Relaxed structures: F-43m CuCl(100) on Cmc21 Bi2SiO5(100)

2 cells of CuCl(100) on 1 of Bi2SiO5(100), with [001] along [001]; the film is strained by +2.6% and −0.4% in the plane and −1.8% along its normal. The learned potential PET-MAD placed the film on the substrate, for up to three pairs of terminations. DFT then relaxed up to 6 Å on each side of the interface, with the rest of the substrate held and the rest of the film rigid, and the same atoms of each slab alone.

The interface (12 Bi, 18 Cl, 18 Cu, 30 O and 6 Si atoms), relaxed in r2SCAN+rVV10:
84
Lattice="5.3101 0 0 0 5.467 0 0 0 60.48" pbc="T T F"
O 4.332 0.545 7.077
O 1.677 4.925 7.077
Bi 2.576 0.997 8.065
Bi 5.229 4.471 8.064
O 0.497 0.622 9.501
O 3.154 4.851 9.504
O 4.14 2.574 10.407
O 1.484 2.9 10.408
Si 0.269 1.761 10.619
Si 2.924 3.71 10.62
O 0.339 1.185 12.125
O 2.995 4.289 12.123
Bi 2.676 1.211 13.138
Bi 0.021 4.256 13.138
O 4.106 0.052 14.421
O 1.451 2.681 14.433
O 4.106 2.786 14.433
O 1.451 5.415 14.421
Bi 0.021 1.523 15.716
Bi 2.676 3.944 15.716
O 3.047 1.783 16.821
O 0.392 3.684 16.821
O 1.522 0.13 18.21
Si 2.939 0.979 18.21
Si 0.284 4.488 18.21
O 4.177 5.337 18.21
O 3.047 1.783 19.6
O 0.392 3.684 19.6
Bi 0.021 1.523 20.705
Bi 2.676 3.944 20.705
O 4.106 0.052 22
O 1.451 2.681 21.988
O 4.106 2.786 21.988
O 1.451 5.415 22
Bi 2.676 1.211 23.283
Bi 0.021 4.256 23.283
O 2.994 4.396 24.284
O 0.344 1.039 24.379
Si 0.261 1.777 25.809
Si 2.911 3.74 25.751
O 4.148 2.631 25.89
O 1.497 2.894 25.887
O 3.047 4.775 26.973
O 0.423 0.861 27.127
Bi 2.596 1.026 28.342
Bi 5.274 4.324 28.329
O 1.534 5.127 29.42
O 4.047 5.452 29.564
Cl 0.693 2.469 30.195
Cu 2.422 4.43 31.059
Cu 4.226 1.06 31.18
Cl 3.419 2.844 32.352
Cl 0.508 5.249 32.474
Cu 2.278 1.022 32.845
Cu 4.96 4.179 34.363
Cl 0.788 2.393 34.899
Cl 3.182 5.401 34.878
Cu 4.594 1.206 36.176
Cu 1.939 3.94 36.176
Cl 3.267 2.573 37.484
Cl 0.612 5.307 37.484
Cu 1.939 1.206 38.792
Cu 4.594 3.94 38.792
Cl 0.612 2.573 40.099
Cl 3.267 5.307 40.099
Cu 4.594 1.206 41.407
Cu 1.939 3.94 41.407
Cl 3.267 2.573 42.715
Cl 0.612 5.307 42.715
Cu 1.939 1.206 44.023
Cu 4.594 3.94 44.023
Cl 0.612 2.573 45.331
Cl 3.267 5.307 45.331
Cu 4.594 1.206 46.638
Cu 1.939 3.94 46.638
Cl 3.265 2.572 47.902
Cl 0.612 5.307 47.952
Cu 1.994 1.223 49.272
Cu 4.55 3.912 49.268
Cl 0.611 2.564 50.521
Cl 3.27 5.3 50.565
Cu 4.142 1.659 51.608
Cu 2.404 3.466 51.602
Cl 3.26 2.554 53.395

The strained slab of F-43m CuCl(100) alone (18 Cl and 18 Cu atoms), relaxed in r2SCAN+rVV10:
36
Lattice="5.3101 0 0 0 5.467 0 0 0 38.4" pbc="T T F"
Cl 0.407 2.708 7.249
Cu 0.27 1.194 8.74
Cu 1.541 3.302 9.053
Cl 3.39 2.653 10.093
Cl 0.472 5.089 10.176
Cu 1.792 1.311 10.834
Cu 4.141 3.699 11.996
Cl 0.638 2.552 12.647
Cl 3.078 0.041 12.655
Cu 4.556 1.255 13.932
Cu 1.9 3.988 13.932
Cl 3.228 2.622 15.24
Cl 0.573 5.355 15.24
Cu 1.9 1.255 16.548
Cu 4.556 3.988 16.548
Cl 0.573 2.622 17.855
Cl 3.228 5.355 17.855
Cu 4.556 1.255 19.163
Cu 1.9 3.988 19.163
Cl 3.228 2.622 20.471
Cl 0.573 5.355 20.471
Cu 1.9 1.255 21.779
Cu 4.556 3.988 21.779
Cl 0.573 2.622 23.087
Cl 3.228 5.355 23.087
Cu 4.556 1.255 24.395
Cu 1.9 3.988 24.395
Cl 3.227 2.62 25.658
Cl 0.574 5.355 25.708
Cu 1.955 1.271 27.028
Cu 4.511 3.961 27.024
Cl 0.572 2.612 28.277
Cl 3.231 5.348 28.321
Cu 4.103 1.708 29.364
Cu 2.366 3.515 29.358
Cl 3.221 2.602 31.151

The interface (12 Bi, 18 Cl, 18 Cu, 30 O and 6 Si atoms), relaxed in r2SCAN+rVV10:
84
Lattice="5.3101 0 0 0 5.467 0 0 0 60.48" pbc="T T F"
O 4.332 0.545 7.449
O 1.677 4.925 7.45
Bi 2.576 0.997 8.438
Bi 5.229 4.471 8.437
O 0.497 0.622 9.874
O 3.154 4.851 9.876
O 4.14 2.574 10.78
O 1.484 2.9 10.78
Si 0.269 1.761 10.992
Si 2.924 3.71 10.992
O 0.339 1.185 12.498
O 2.995 4.289 12.496
Bi 2.676 1.211 13.511
Bi 0.021 4.256 13.511
O 4.106 0.052 14.794
O 1.451 2.681 14.805
O 4.106 2.786 14.805
O 1.451 5.415 14.794
Bi 0.021 1.523 16.088
Bi 2.676 3.944 16.088
O 3.047 1.783 17.194
O 0.392 3.684 17.194
O 1.522 0.13 18.583
Si 2.939 0.979 18.583
Si 0.284 4.488 18.583
O 4.177 5.337 18.583
O 3.047 1.783 19.972
O 0.392 3.684 19.972
Bi 0.021 1.523 21.078
Bi 2.676 3.944 21.078
O 4.106 0.052 22.373
O 1.451 2.681 22.361
O 4.106 2.786 22.361
O 1.451 5.415 22.373
Bi 2.676 1.211 23.655
Bi 0.021 4.256 23.655
O 2.959 4.28 24.635
O 0.33 1.171 24.686
Si 0.255 1.768 26.185
Si 2.913 3.732 26.153
O 4.136 2.603 26.37
O 1.484 2.902 26.387
O 3.166 4.895 27.237
O 0.461 0.66 27.34
Bi 2.517 1.029 28.663
Bi 5.175 4.415 28.808
O 1.722 4.858 29.611
O 4.286 0.555 29.739
Cu 3.361 5.388 31.6
Cl 1.925 1.605 31.798
Cl 4.881 3.799 31.814
Cu 1.174 5.23 32.893
Cu 3.06 3.281 33.074
Cl 4.52 1.294 34.175
Cl 1.803 4.069 34.735
Cu 3.438 0.283 35.834
Cu 0.208 2.469 35.791
Cl 1.813 1.344 37.058
Cl 4.468 4.078 37.058
Cu 3.14 2.711 38.366
Cu 0.485 5.444 38.366
Cl 4.468 1.344 39.674
Cl 1.813 4.078 39.674
Cu 0.485 2.711 40.982
Cu 3.14 5.444 40.982
Cl 1.813 1.344 42.29
Cl 4.468 4.078 42.29
Cu 3.14 2.711 43.597
Cu 0.485 5.444 43.597
Cl 4.468 1.344 44.905
Cl 1.813 4.078 44.905
Cu 0.485 2.711 46.213
Cu 3.14 5.444 46.213
Cl 1.813 1.344 47.521
Cl 4.468 4.078 47.521
Cu 3.147 2.711 48.797
Cu 0.499 5.431 48.87
Cl 4.433 1.326 50.106
Cl 1.808 4.029 50.12
Cu 0.477 2.458 51.545
Cu 2.909 5.431 51.555
Cu 0.634 0.155 52.713
Cl 4.49 4.082 52.696
Cl 2.135 1.651 52.914

The strained slab of F-43m CuCl(100) alone (18 Cl and 18 Cu atoms), relaxed in r2SCAN+rVV10:
36
Lattice="5.3101 0 0 0 5.467 0 0 0 34.56" pbc="T T F"
Cl 1.857 1.613 6.732
Cl 4.799 4.011 6.685
Cu 3.309 0.052 6.86
Cu 1.032 5.302 7.919
Cu 3.072 3.251 8.001
Cl 4.483 1.384 9.189
Cl 1.801 4.09 9.662
Cu 3.336 0.238 10.739
Cu 0.247 2.556 10.77
Cl 1.803 1.402 12.03
Cl 4.458 4.135 12.03
Cu 0.476 0.035 13.338
Cu 3.131 2.769 13.338
Cl 4.458 1.402 14.646
Cl 1.803 4.135 14.646
Cu 3.131 0.035 15.954
Cu 0.476 2.769 15.954
Cl 1.803 1.402 17.261
Cl 4.458 4.135 17.261
Cu 0.476 0.035 18.569
Cu 3.131 2.769 18.569
Cl 4.458 1.402 19.877
Cl 1.803 4.135 19.877
Cu 3.131 0.035 21.185
Cu 0.476 2.769 21.185
Cl 1.803 1.402 22.493
Cl 4.458 4.135 22.493
Cu 0.49 0.022 23.842
Cu 3.137 2.768 23.769
Cl 4.423 1.383 25.077
Cl 1.799 4.087 25.092
Cu 2.899 0.022 26.526
Cu 0.467 2.516 26.517
Cu 0.624 0.213 27.685
Cl 4.481 4.139 27.667
Cl 2.126 1.709 27.885
